Relaxed structures from a DFT study of interstitial O near the interface of amorphous HfO2 on amorphous In3GaZn2O8

They can include metastable forms and reference structures, such as a clean host or a free molecule. Learned potentials proposed many of the starting structures, and made any amorphous part.

A periodic cell (Ga10Hf40In30O161Zn20, charge -2), relaxed in r2SCAN:
261
Lattice="11 0 0 0 11 0 0 0 26.6804" pbc="T T T"
In 1.68 9.265 0.213
O 4.341 5.715 0.294
O 5.011 0.052 0.513
Ga 0.817 4.095 0.738
O 3.432 8.265 0.674
In 9.584 1.833 0.924
O 10.502 5.409 0.894
Zn 5.062 1.909 1.096
O 0.392 7.795 1.098
O 6.997 5.31 1.422
Zn 6.903 7.394 1.408
O 8.845 7.355 1.547
O 7.406 9.674 1.451
In 9.586 9.413 1.756
O 0.58 2.618 1.906
In 4.843 9.512 1.906
O 0.675 10.232 1.856
In 1.871 0.964 1.986
O 1.931 5.067 1.967
In 3.639 6.514 2.054
Zn 7.199 0.417 2.283
In 8.892 5.268 2.314
O 3.564 2.167 2.431
Ga 0.727 6.475 2.389
O 9.214 0.424 2.477
O 6.431 2.284 2.51
Zn 5.95 4.129 2.486
O 9.139 3.2 2.723
O 5.361 7.623 2.72
O 3.114 10.416 2.896
Zn 3.032 3.819 3.287
O 2.114 7.367 3.264
O 4.591 5.047 3.433
O 5.763 10.698 3.526
O 10.505 5.948 3.645
In 1.504 9.272 3.662
Zn 4.218 0.836 3.849
O 10.243 9.103 3.842
Zn 7.779 2.43 3.973
In 0.024 3.349 3.96
O 0.717 1.238 4.242
O 7.898 5.634 4.185
In 9.938 0.126 4.528
In 5.749 6.62 4.597
In 9.241 7.389 4.651
O 1.866 3.987 4.773
O 7.282 8.119 4.846
O 7.997 0.693 4.955
In 6.63 9.964 5.323
O 3.514 1.326 5.518
O 9.792 3.604 5.572
O 7.049 3.101 5.673
O 3.835 6.965 5.668
O 1.854 9.43 5.7
Ga 8.103 4.647 5.794
In 1.559 1.059 6.243
In 2.631 5.285 6.229
O 6.323 5.525 6.245
O 4.747 9.73 6.355
O 10.65 0.034 6.521
O 9.975 7.963 6.498
Ga 3.323 8.528 6.497
Zn 5.53 3.652 6.916
Ga 4.286 0.435 6.97
In 7.597 1.447 7.005
Zn 0.389 9.174 7.027
O 7.409 10.378 7.217
O 8.903 5.334 7.317
O 5.545 1.65 7.468
O 3.863 4.324 7.539
O 1.04 5.52 7.482
In 10.61 3.963 7.625
O 2.756 0.277 7.944
O 0.894 2.246 7.898
Zn 6.224 6.306 7.924
Ga 9.239 7.039 7.871
O 9.102 2.362 8.025
O 2.573 8.197 8.143
In 10.304 0.647 8.568
O 7.625 7.569 8.625
O 6.404 4.303 8.741
O 0.408 9.833 8.893
Zn 1.497 6.713 9.018
In 6.992 9.608 9.098
O 10.471 7.043 9.234
O 5.122 6.97 9.326
Zn 2.149 2.062 9.4
Zn 5.404 1.427 9.518
In 4.449 4.654 9.587
In 2.535 9.791 9.577
O 5.109 10.48 9.617
O 7.291 1.434 9.693
In 8.043 3.469 9.733
O 10.086 4.258 9.733
O 8.946 10.104 9.752
O 4.013 2.623 9.995
O 2.706 5.733 10.326
Ga 10.444 8.848 10.273
O 10.394 1.255 10.527
O 2.291 0.514 10.737
Ga 9.856 5.937 10.721
In 6.944 6.908 10.698
O 1.258 8.11 10.755
O 1.579 3.001 11.15
O 8.104 5.27 11.095
In 3.95 7.234 11.14
In 8.481 0.673 11.242
O 9.136 7.683 11.214
O 6.528 8.871 11.225
O 5.377 5.563 11.409
O 3.548 9.2 11.477
Ga 5.168 10.127 11.565
In 10.568 3.071 11.661
Zn 0.722 0.398 11.839
O 8.479 2.763 11.816
In 3.516 1.917 12.004
In 1.975 4.794 12.125
O 10.671 9.749 12.081
O 5.418 0.894 12.222
O 10.815 5.258 12.155
O 3.703 3.848 12.754
In 1.156 8.373 12.85
Zn 8.037 4.337 12.894
O 7.906 10.685 12.941
In 8.903 8.771 12.985
O 10.77 1.471 13.177
Ga 4.92 5.129 13.199
O 4.379 6.988 13.307
O 1.9 6.452 13.451
O 2.525 0.944 13.598
O 5.151 9.89 13.704
O 6.397 4.244 13.815
O 10.456 7.611 13.928
O 1.016 3.881 13.987
O 7.561 7.573 13.972
Zn 5.778 8.088 14.109
Hf 6.34 0.418 14.216
O 9.194 4.68 14.415
Hf 0.033 5.705 14.384
Zn 3.33 10.356 14.378
Zn 9.791 0.659 14.699
Hf 1.135 2.036 14.715
O 2.182 8.789 14.688
O 5.206 1.948 15.08
O 4.298 5.218 15.196
Hf 3.191 6.918 15.201
O 8.092 0.314 15.363
O 0.502 10.96 15.436
Zn 8.295 6.709 15.492
O 10.354 2.366 15.717
Hf 5.797 3.928 15.739
O 4.821 8.062 15.828
O 1.526 5.915 15.905
O 2.463 2.381 16.233
O 5.868 10.784 16.224
O 7.517 2.764 16.337
O 10.019 5.989 16.286
Hf 9.244 3.896 16.372
O 7.009 5.417 16.392
O 3.157 10.706 16.371
Hf 1.376 9.722 16.673
Hf 4.368 1.231 16.831
O 7.657 7.948 17.028
Hf 7.839 0.908 17.28
Hf 5.845 8.96 17.293
O 4.694 3.391 17.389
O 2.505 7.836 17.358
O 10.837 8.287 17.354
O 0.146 4.096 17.584
Hf 0.638 6.402 17.648
O 9.562 10.673 17.643
Hf 2.015 3.294 17.922
O 8.653 4.607 18.213
O 5.986 1.288 18.309
Hf 7.098 5.993 18.343
Hf 9.082 8.803 18.302
O 9.197 2.007 18.366
O 5.343 7.324 18.457
O 7.299 10.064 18.536
O 1.381 10.603 18.528
O 3.374 1.851 18.689
O 2.204 5.168 18.742
O 4.612 9.807 18.772
O 0.867 2.093 19.078
Hf 3.511 8.066 19.179
Hf 10.498 0.509 19.287
Hf 5.223 2.977 19.419
Hf 10.072 3.636 19.416
O 6.098 4.738 19.419
O 10.684 5.845 19.525
O 8.366 7.17 19.465
O 1.461 7.706 19.79
O 10.123 9.402 19.94
Hf 2.616 0.545 20.076
Hf 6.251 10.996 20.156
O 6.806 2.246 20.52
Hf 1.532 5.759 20.633
O 3.68 6.63 20.618
O 8.74 4.457 20.747
O 4.567 1.052 20.762
O 9.906 1.929 20.759
O 2.967 9.584 20.773
O 0.749 0.108 21.019
O 0.539 3.976 21.023
O 4.293 3.71 21.113
Hf 9.301 6.335 21.131
O 7.985 10.881 21.082
Hf 0.718 9.031 21.236
O 2.339 1.916 21.637
O 5.836 9.594 21.671
Hf 7.467 3.443 21.944
O 0.099 6.959 21.916
Hf 0.397 2.132 22.061
O 8.018 7.615 22.061
Hf 4.419 5.527 22.163
O 6.43 5.178 22.377
O 2.295 5.652 22.514
Hf 7.968 9.573 22.536
Hf 4.116 2.192 22.641
Hf 4.027 9.207 22.625
O 10.089 9.384 22.747
O 1.99 8.575 22.854
O 8.889 5.401 23.071
O 4.014 0.125 23.163
O 6.152 2.34 23.225
O 4.812 7.351 23.25
O 8.802 2.658 23.296
O 4.05 4.097 23.596
O 0.592 0.658 23.706
O 0.386 3.237 23.799
Hf 7.276 6.595 23.779
Hf 1.358 6.877 23.799
O 8.504 10.925 24.185
O 7.208 8.618 24.289
Hf 9.687 4.23 24.544
O 3.19 1.947 24.596
Hf 10.409 10.236 24.585
Hf 7.47 1.729 24.686
O 3.815 9.224 24.825
O 6.073 0.2 24.905
O 10.948 5.904 24.905
O 5.785 5.811 24.993
O 2.807 6.307 25.039
O 0.536 8.514 25.203
Hf 4.074 0.18 25.263
Hf 1.112 1.892 25.266
O 8.04 3.509 25.541
O 8.422 6.236 25.474
Hf 4.497 7.37 25.548
Hf 3.827 4.281 25.562
Hf 7.243 9.887 26.038
O 10.759 0.567 26.142
O 10.581 3.131 26.2
O 9.248 9.154 26.173
O 5.29 3.125 26.309
O 2.132 3.519 26.279
Zn 6.728 4.689 26.306
Hf 10.029 7.128 26.32
O 2.326 0.328 26.48
O 7.887 0.952 26.621
O 5.986 8.316 26.604

A periodic cell (Ga10Hf40In30O161Zn20), relaxed in HSE06:
261
Lattice="11 0 0 0 11 0 0 0 26.6804" pbc="T T T"
O 4.346 5.781 0.329
In 1.721 9.245 0.266
O 5.046 0.034 0.531
O 3.479 8.289 0.717
Ga 0.84 4.081 0.751
O 10.513 5.396 0.917
In 9.648 1.83 0.957
Zn 5.067 1.893 1.105
O 0.41 7.791 1.12
O 7.035 5.317 1.43
Zn 6.909 7.402 1.42
O 7.431 9.673 1.468
O 8.862 7.362 1.571
In 9.613 9.404 1.791
In 1.904 0.948 1.93
O 0.606 2.595 1.911
O 0.699 10.221 1.894
O 1.944 5.072 1.963
In 4.851 9.525 1.955
In 3.661 6.532 2.105
Zn 7.218 0.424 2.284
O 3.561 2.161 2.429
Zn 5.937 4.143 2.44
In 8.901 5.28 2.352
Ga 0.736 6.465 2.4
O 9.237 0.418 2.478
O 6.448 2.297 2.505
O 9.177 3.219 2.771
O 5.38 7.635 2.752
O 3.11 10.414 2.918
Zn 3.025 3.825 3.271
O 2.118 7.367 3.264
O 4.605 5.046 3.442
O 5.764 10.72 3.535
O 10.496 5.985 3.654
In 1.522 9.259 3.688
Zn 4.205 0.851 3.841
O 10.249 9.11 3.881
Zn 7.765 2.452 3.964
In 0.001 3.366 4.001
O 7.898 5.643 4.239
O 0.643 1.299 4.311
In 9.928 0.128 4.521
In 5.759 6.597 4.654
In 9.224 7.401 4.662
O 1.845 4.009 4.752
O 7.995 0.692 4.931
O 7.268 8.114 4.854
In 6.613 9.95 5.306
O 3.447 1.325 5.493
O 9.81 3.718 5.641
O 7.069 3.111 5.675
O 3.82 6.926 5.66
O 1.822 9.306 5.734
Ga 8.09 4.671 5.854
In 2.588 5.289 6.203
In 1.509 1.121 6.251
O 6.311 5.531 6.338
O 4.719 9.722 6.305
O 10.63 0.024 6.526
O 9.886 7.915 6.545
Ga 3.331 8.484 6.503
Zn 5.493 3.607 6.849
Ga 4.234 0.414 6.901
In 7.603 1.43 6.94
Zn 0.299 9.165 6.976
O 7.422 10.368 7.181
O 5.544 1.583 7.376
O 3.817 4.271 7.465
O 8.792 5.309 7.47
O 1.015 5.539 7.476
In 10.59 3.987 7.652
O 2.714 0.289 7.9
O 0.841 2.252 7.913
Ga 9.123 7.053 7.937
O 9.079 2.312 8.03
Zn 6.358 6.059 8.159
O 2.804 8.119 8.232
In 10.296 0.577 8.563
O 7.508 7.586 8.712
O 6.308 4.074 8.764
O 0.469 9.768 8.86
Zn 1.468 6.737 8.981
In 7.009 9.707 9.072
O 10.376 7.038 9.292
Zn 5.402 1.347 9.397
Zn 2.113 1.935 9.364
In 4.287 4.479 9.507
In 2.611 9.788 9.516
In 8.038 3.374 9.643
O 4.979 10.412 9.561
O 7.28 1.223 9.651
O 9.027 10.036 9.726
O 10.063 4.233 9.767
O 5.256 6.425 9.816
O 3.969 2.476 9.882
O 2.657 5.658 10.235
Ga 10.492 8.809 10.26
O 10.402 1.207 10.512
O 2.309 0.446 10.738
O 1.305 8.026 10.697
Ga 9.788 5.904 10.758
In 7.004 7.101 10.926
O 7.966 5.283 10.969
O 6.621 9.106 11.139
In 8.489 0.596 11.216
O 1.63 2.954 11.189
In 3.791 7.163 11.151
O 9.13 7.65 11.363
O 3.558 9.135 11.527
Ga 5.132 10.151 11.526
In 10.582 3.039 11.58
O 8.474 2.733 11.677
Zn 0.742 0.402 11.838
In 3.554 1.934 11.92
O 4.027 4.079 12.119
In 2.017 4.785 12.087
O 10.876 5.229 12.137
O 10.803 9.694 12.066
O 5.419 0.902 12.202
O 5.466 6.738 12.556
Zn 7.782 4.227 12.65
In 1.351 8.337 12.764
O 8.063 10.76 13.007
O 2.653 6.599 13.129
In 9.147 8.823 13.103
O 10.818 1.536 13.155
Ga 4.92 5.116 13.306
O 2.612 1.027 13.561
O 5.174 9.884 13.655
O 6.332 4.066 13.802
O 1.231 3.957 13.95
O 8.797 5.483 13.929
O 10.75 7.538 13.86
Zn 5.865 8.085 13.955
Hf 6.376 0.404 14.206
Hf 10.928 5.6 14.338
O 7.72 8.085 14.299
Zn 3.362 10.396 14.333
O 9.307 4.179 14.38
O 2.258 8.773 14.641
Zn 9.801 0.726 14.697
Hf 1.194 2.065 14.673
O 4.304 5.304 15.046
O 5.221 1.906 15.109
O 8.086 0.458 15.395
Hf 3.131 7.015 15.357
O 0.494 10.923 15.376
Zn 8.224 6.74 15.546
O 10.47 2.407 15.7
O 4.9 7.976 15.666
Hf 5.822 3.88 15.788
O 1.444 5.955 15.777
O 2.464 2.374 16.234
O 9.958 5.843 16.209
O 5.885 10.756 16.197
O 3.12 10.713 16.296
O 7.472 2.791 16.437
O 6.96 5.419 16.404
Hf 9.275 3.794 16.544
Hf 1.371 9.73 16.667
Hf 4.357 1.189 16.856
O 7.64 7.892 17.124
Hf 5.827 8.915 17.197
Hf 7.786 0.892 17.319
O 2.484 7.821 17.259
O 4.657 3.381 17.353
O 10.781 8.246 17.379
O 0.162 4.107 17.629
Hf 0.632 6.377 17.621
O 9.479 10.68 17.684
Hf 2.054 3.304 17.921
O 9.278 2.097 18.228
O 5.954 1.257 18.34
O 8.651 4.659 18.275
Hf 7.094 6.019 18.363
O 5.308 7.382 18.432
Hf 9.05 8.797 18.362
O 4.508 9.887 18.523
O 7.231 10.013 18.525
O 1.292 10.664 18.472
O 3.381 1.871 18.685
O 2.19 5.196 18.693
O 0.926 2.129 19.138
Hf 10.507 0.565 19.227
O 5.983 4.805 19.337
Hf 3.634 8.147 19.397
Hf 5.26 2.988 19.457
Hf 10.086 3.68 19.479
O 10.704 5.879 19.522
O 8.359 7.185 19.528
O 1.528 7.735 19.772
O 10.033 9.489 20.007
Hf 5.903 10.686 20.031
Hf 2.512 0.675 20.098
O 6.847 2.45 20.523
Hf 1.551 5.795 20.632
O 4.533 1.033 20.733
O 9.855 1.941 20.708
O 3.643 6.552 20.653
O 8.756 4.494 20.778
O 2.733 9.722 20.753
O 5.078 9.02 20.909
O 0.653 0.188 21.006
O 0.525 3.991 21.043
O 4.313 3.683 21.157
Hf 9.317 6.349 21.159
Hf 0.723 9.08 21.2
O 7.33 10.634 21.382
O 2.319 1.919 21.726
O 0.123 6.987 21.892
Hf 7.49 3.497 22.013
Hf 0.341 2.141 22.087
O 8.059 7.617 22.116
Hf 4.403 5.493 22.232
O 6.421 5.22 22.394
O 2.272 5.647 22.536
Hf 3.915 9.144 22.604
Hf 4.169 2.148 22.66
Hf 8.223 9.532 22.671
O 1.977 8.569 22.832
O 10.237 9.409 22.805
O 4.224 0.038 23.127
O 8.863 5.374 23.102
O 6.203 2.365 23.272
O 8.901 2.622 23.288
O 4.805 7.375 23.276
O 4.045 4.051 23.639
O 0.614 0.681 23.725
O 0.437 3.25 23.819
Hf 7.273 6.597 23.811
Hf 1.36 6.871 23.825
O 7.288 8.658 24.269
O 8.629 10.921 24.254
O 3.222 1.828 24.565
Hf 9.732 4.213 24.553
Hf 7.548 1.709 24.685
Hf 10.524 10.255 24.693
O 6.149 0.202 24.949
O 10.942 5.917 24.911
O 3.758 9.209 24.852
O 5.764 5.808 25.006
O 2.82 6.311 25.048
O 0.6 8.513 25.243
Hf 4.14 0.123 25.27
Hf 1.183 1.907 25.265
O 8.053 3.515 25.493
O 8.416 6.271 25.498
Hf 3.861 4.346 25.605
Hf 4.498 7.399 25.593
Hf 7.309 9.899 26.076
O 10.858 0.582 26.194
O 10.607 3.129 26.21
O 9.312 9.16 26.218
O 2.174 3.518 26.28
Zn 6.773 4.697 26.308
O 5.28 3.197 26.402
Hf 10.036 7.117 26.365
O 2.385 0.299 26.506
O 7.963 0.971 26.636
O 6.051 8.314 26.555

A periodic cell (Ga10Hf40In30O161Zn20, charge -1, net moment 1 μB), relaxed in HSE06:
261
Lattice="11 0 0 0 11 0 0 0 26.6804" pbc="T T T"
O 4.342 5.778 0.321
In 1.72 9.245 0.261
O 5.037 0.028 0.541
Ga 0.844 4.072 0.75
O 3.478 8.288 0.723
O 10.517 5.393 0.913
In 9.648 1.82 0.957
Zn 5.067 1.891 1.102
O 0.41 7.787 1.114
O 7.029 5.315 1.434
Zn 6.91 7.408 1.426
O 7.434 9.662 1.469
O 8.865 7.358 1.578
In 9.623 9.4 1.794
In 1.907 0.937 1.945
O 0.609 2.589 1.917
O 0.712 10.208 1.91
O 1.944 5.061 1.969
In 4.848 9.522 1.968
In 3.666 6.524 2.099
Zn 7.219 0.411 2.288
In 8.9 5.273 2.346
O 3.563 2.155 2.438
Ga 0.736 6.461 2.394
O 9.239 0.41 2.49
O 6.444 2.286 2.519
Zn 5.947 4.135 2.458
O 9.172 3.211 2.766
O 5.376 7.629 2.764
O 3.113 10.407 2.949
Zn 3.025 3.821 3.281
O 2.122 7.356 3.261
O 4.604 5.042 3.447
O 10.499 5.973 3.65
O 5.776 10.707 3.555
In 1.538 9.242 3.727
Zn 4.223 0.852 3.849
O 10.262 9.106 3.89
Zn 7.773 2.429 3.979
In 10.998 3.365 3.999
O 7.894 5.638 4.232
O 0.648 1.295 4.317
In 9.936 0.122 4.54
In 5.752 6.593 4.674
In 9.225 7.392 4.659
O 1.849 3.984 4.771
O 7.267 8.109 4.863
O 8.008 0.683 4.963
In 6.624 9.945 5.343
O 3.459 1.316 5.5
O 9.798 3.695 5.632
O 7.061 3.095 5.68
O 3.82 6.901 5.716
Ga 8.077 4.66 5.844
O 1.832 9.218 5.783
In 2.583 5.258 6.239
In 1.517 1.179 6.261
O 6.304 5.511 6.345
O 4.719 9.7 6.333
O 10.661 0.031 6.544
O 9.899 7.923 6.529
Ga 3.347 8.45 6.583
Ga 4.24 0.401 6.914
Zn 5.493 3.605 6.869
In 7.594 1.436 6.988
Zn 0.292 9.172 6.994
O 7.408 10.376 7.222
O 5.534 1.584 7.394
O 8.798 5.322 7.434
O 3.811 4.246 7.501
O 0.991 5.534 7.477
In 10.545 3.986 7.67
O 2.698 0.28 7.876
O 0.847 2.288 7.918
Ga 9.122 7.065 7.917
O 9.085 2.315 8.053
Zn 6.418 6.04 8.186
O 2.868 8.097 8.359
In 10.281 0.575 8.578
O 7.519 7.583 8.653
O 6.331 4.068 8.778
O 0.452 9.742 8.898
Zn 1.374 6.714 9.006
In 7.004 9.6 9.096
O 10.353 7.036 9.284
Zn 5.411 1.33 9.426
Zn 2.062 2.034 9.415
In 4.318 4.452 9.545
In 2.563 9.883 9.502
O 5.013 10.405 9.541
O 7.282 1.321 9.7
O 8.999 10.063 9.729
In 8.017 3.387 9.75
O 10.008 4.263 9.786
O 5.322 6.374 9.825
O 3.966 2.459 9.899
O 2.647 5.646 10.211
Ga 10.437 8.803 10.319
O 10.409 1.227 10.514
O 2.257 0.511 10.739
Ga 9.747 5.938 10.785
In 3.738 7.299 10.784
O 1.224 7.936 10.785
O 7.967 5.265 11.149
O 6.539 9.017 11.147
In 8.499 0.626 11.224
O 1.601 3.018 11.166
In 6.93 7.015 11.258
O 9.117 7.694 11.344
O 3.475 9.179 11.415
Ga 5.089 10.127 11.53
In 10.582 3.057 11.62
O 8.497 2.734 11.772
Zn 0.711 0.374 11.868
In 3.548 1.924 11.948
O 3.965 4.051 12.131
In 1.986 4.832 12.087
O 10.728 9.695 12.114
O 5.396 0.861 12.202
O 10.819 5.261 12.166
O 5.056 6.78 12.497
In 1.171 8.3 12.844
Zn 8.041 4.239 12.922
O 8.022 10.713 12.952
O 10.785 1.521 13.163
In 8.934 8.791 13.175
Ga 4.886 5.11 13.27
O 2.142 6.477 13.439
O 2.556 1.014 13.549
O 5.03 9.81 13.589
O 7.53 7.266 13.657
O 6.353 4.165 13.755
O 1.166 3.905 13.928
Zn 5.769 8.032 13.945
O 10.504 7.554 13.965
Hf 6.367 0.236 14.23
Zn 3.285 10.375 14.33
O 9.212 4.631 14.412
Hf 0.021 5.633 14.388
Zn 9.782 0.743 14.702
Hf 1.161 2.051 14.694
O 2.162 8.762 14.686
O 4.27 5.284 15.016
O 7.323 9.348 14.998
O 5.233 1.9 15.07
O 8.07 0.531 15.392
Zn 8.219 6.65 15.402
Hf 3.062 6.957 15.376
O 0.466 10.961 15.396
O 4.834 7.944 15.644
O 10.419 2.449 15.689
Hf 5.825 3.851 15.728
O 1.481 5.818 15.933
O 2.448 2.413 16.225
O 10.005 5.959 16.26
O 3.077 10.755 16.282
O 5.794 10.835 16.253
O 7.491 2.813 16.407
Hf 9.249 3.905 16.43
O 6.985 5.393 16.354
Hf 1.353 9.747 16.665
Hf 4.34 1.229 16.834
Hf 5.931 8.912 17.036
O 7.716 7.793 17.065
Hf 7.789 0.934 17.334
O 4.698 3.376 17.324
O 2.482 7.816 17.282
O 10.81 8.295 17.385
O 0.107 4.101 17.635
Hf 0.617 6.416 17.68
O 9.486 10.681 17.666
Hf 1.99 3.317 17.915
O 8.634 4.638 18.241
O 9.226 2.053 18.305
Hf 7.102 6.018 18.318
O 5.359 7.406 18.348
Hf 9.046 8.792 18.323
O 5.965 1.274 18.361
O 4.532 9.86 18.472
O 7.243 9.989 18.453
O 1.29 10.672 18.482
O 3.362 1.912 18.684
O 2.177 5.167 18.733
O 0.889 2.124 19.137
Hf 10.484 0.549 19.242
O 5.958 4.832 19.312
Hf 3.67 8.13 19.306
Hf 5.256 3.011 19.436
Hf 10.044 3.66 19.453
O 10.685 5.874 19.532
O 8.352 7.187 19.513
O 1.51 7.71 19.746
O 10.03 9.474 19.991
Hf 5.884 10.654 19.96
Hf 2.507 0.669 20.073
O 6.828 2.491 20.539
Hf 1.543 5.786 20.636
O 3.645 6.56 20.633
O 4.531 1.002 20.715
O 9.843 1.929 20.739
O 2.735 9.705 20.717
O 8.734 4.503 20.764
O 5.08 8.999 20.877
O 0.656 0.178 21.008
O 0.505 3.987 21.043
O 4.303 3.679 21.15
Hf 9.306 6.351 21.139
Hf 0.728 9.069 21.169
O 7.33 10.604 21.318
O 2.325 1.911 21.713
O 0.114 6.985 21.895
Hf 7.491 3.51 22.024
Hf 0.349 2.146 22.072
O 8.055 7.617 22.115
Hf 4.398 5.49 22.202
O 6.413 5.228 22.393
O 2.276 5.649 22.535
Hf 4.173 2.135 22.638
Hf 3.915 9.135 22.556
Hf 8.211 9.539 22.646
O 1.974 8.569 22.813
O 10.225 9.414 22.792
O 4.23 0.02 23.118
O 8.85 5.363 23.104
O 6.201 2.363 23.282
O 8.892 2.623 23.309
O 4.798 7.376 23.27
O 4.044 4.046 23.626
O 0.614 0.675 23.727
O 0.433 3.243 23.821
Hf 7.267 6.601 23.804
Hf 1.355 6.878 23.812
O 8.616 10.922 24.247
O 7.279 8.664 24.259
O 3.218 1.815 24.552
Hf 9.73 4.207 24.552
Hf 7.54 1.714 24.694
Hf 10.515 10.253 24.676
O 10.937 5.919 24.902
O 3.74 9.203 24.852
O 6.142 0.2 24.959
O 5.76 5.808 25.002
O 2.812 6.312 25.046
O 0.595 8.514 25.237
Hf 4.135 0.113 25.26
Hf 1.183 1.898 25.262
O 8.056 3.515 25.516
O 8.41 6.281 25.498
Hf 3.862 4.344 25.588
Hf 4.491 7.401 25.582
Hf 7.307 9.891 26.07
O 10.853 0.572 26.192
O 10.61 3.122 26.214
O 9.309 9.156 26.217
O 2.177 3.515 26.275
Zn 6.766 4.703 26.309
O 5.277 3.193 26.397
Hf 10.036 7.116 26.356
O 2.384 0.3 26.512
O 7.959 0.962 26.645
O 6.049 8.307 26.553
